Relaxed structures: Rh2CoSb

Films of Rh2CoSb with (100) faces were cut to different thicknesses. Each has the bulk's composition, and bare surfaces. The in-plane lattice was held at the bulk's, and all atoms relaxed.

The (100) surface of Rh2CoSb (I4/mmm), 3.9 Å film, spin-polarized, relaxed in r2SCAN:
8
Lattice="7.1816 0 0 0 4.0277 0 0 0 14.9738" pbc="T T F"
Sb 0 2.014 6.241
Rh 1.997 0 6.596
Rh 5.185 0 6.596
Co 3.591 2.014 6.754
Co 0 0 8.22
Rh 1.594 2.014 8.378
Rh 5.587 2.014 8.378
Sb 3.591 0 8.733

The (100) surface of Rh2CoSb (I4/mmm), 3.9 Å film, spin-polarized, relaxed in PBEsol:
8
Lattice="7.2826 0 0 0 3.9478 0 0 0 14.9738" pbc="T T F"
Sb 0 1.974 6.12
Rh 2.154 0 6.665
Rh 5.129 0 6.665
Co 3.641 1.974 7.024
Co 0 0 7.95
Rh 1.488 1.974 8.308
Rh 5.795 1.974 8.308
Sb 3.641 0 8.854

The (100) surface of Rh2CoSb (I4/mmm), 5.9 Å film, spin-polarized, relaxed in r2SCAN:
12
Lattice="7.1816 0 0 0 4.0277 0 0 0 16.9476" pbc="T T F"
Sb 0 2.014 6.269
Rh 1.755 0 6.579
Rh 5.426 0 6.579
Co 3.591 2.014 6.622
Co 0 0 8.474
Sb 3.591 0 8.474
Rh 1.585 2.014 8.474
Rh 5.597 2.014 8.474
Co 3.591 2.014 10.326
Rh 1.755 0 10.369
Rh 5.426 0 10.369
Sb 0 2.014 10.679

The (100) surface of Rh2CoSb (I4/mmm), 5.9 Å film, spin-polarized, relaxed in PBEsol:
12
Lattice="7.2826 0 0 0 3.9478 0 0 0 16.9476" pbc="T T F"
Sb 0 1.974 6.278
Rh 1.788 0 6.615
Rh 5.494 0 6.615
Co 3.641 1.974 6.824
Co 0 0 8.474
Sb 3.641 0 8.474
Rh 1.589 1.974 8.474
Rh 5.694 1.974 8.474
Co 3.641 1.974 10.124
Rh 1.788 0 10.333
Rh 5.494 0 10.333
Sb 0 1.974 10.67

The (100) surface of Rh2CoSb (I4/mmm), 7.9 Å film, spin-polarized, relaxed in r2SCAN:
16
Lattice="7.1816 0 0 0 4.0277 0 0 0 18.9214" pbc="T T F"
Sb 0 2.014 6.322
Rh 1.704 0 6.522
Rh 5.477 0 6.522
Co 3.591 2.014 6.513
Sb 3.591 0 8.364
Co 0 0 8.517
Rh 1.69 2.014 8.476
Rh 5.491 2.014 8.476
Rh 1.9 0 10.445
Rh 5.281 0 10.445
Co 3.591 2.014 10.405
Sb 0 2.014 10.557
Co 0 0 12.408
Rh 1.886 2.014 12.399
Rh 5.295 2.014 12.399
Sb 3.591 0 12.6

The (100) surface of Rh2CoSb (I4/mmm), 7.9 Å film, spin-polarized, relaxed in PBEsol:
16
Lattice="7.2826 0 0 0 3.9478 0 0 0 18.9214" pbc="T T F"
Sb 0 1.974 6.383
Rh 1.801 0 6.585
Rh 5.482 0 6.585
Co 3.641 1.974 6.675
Sb 3.641 0 8.441
Co 0 0 8.495
Rh 1.741 1.974 8.486
Rh 5.542 1.974 8.486
Rh 1.901 0 10.436
Rh 5.382 0 10.436
Co 3.641 1.974 10.426
Sb 0 1.974 10.48
Co 0 0 12.246
Rh 1.84 1.974 12.336
Rh 5.442 1.974 12.336
Sb 3.641 0 12.539
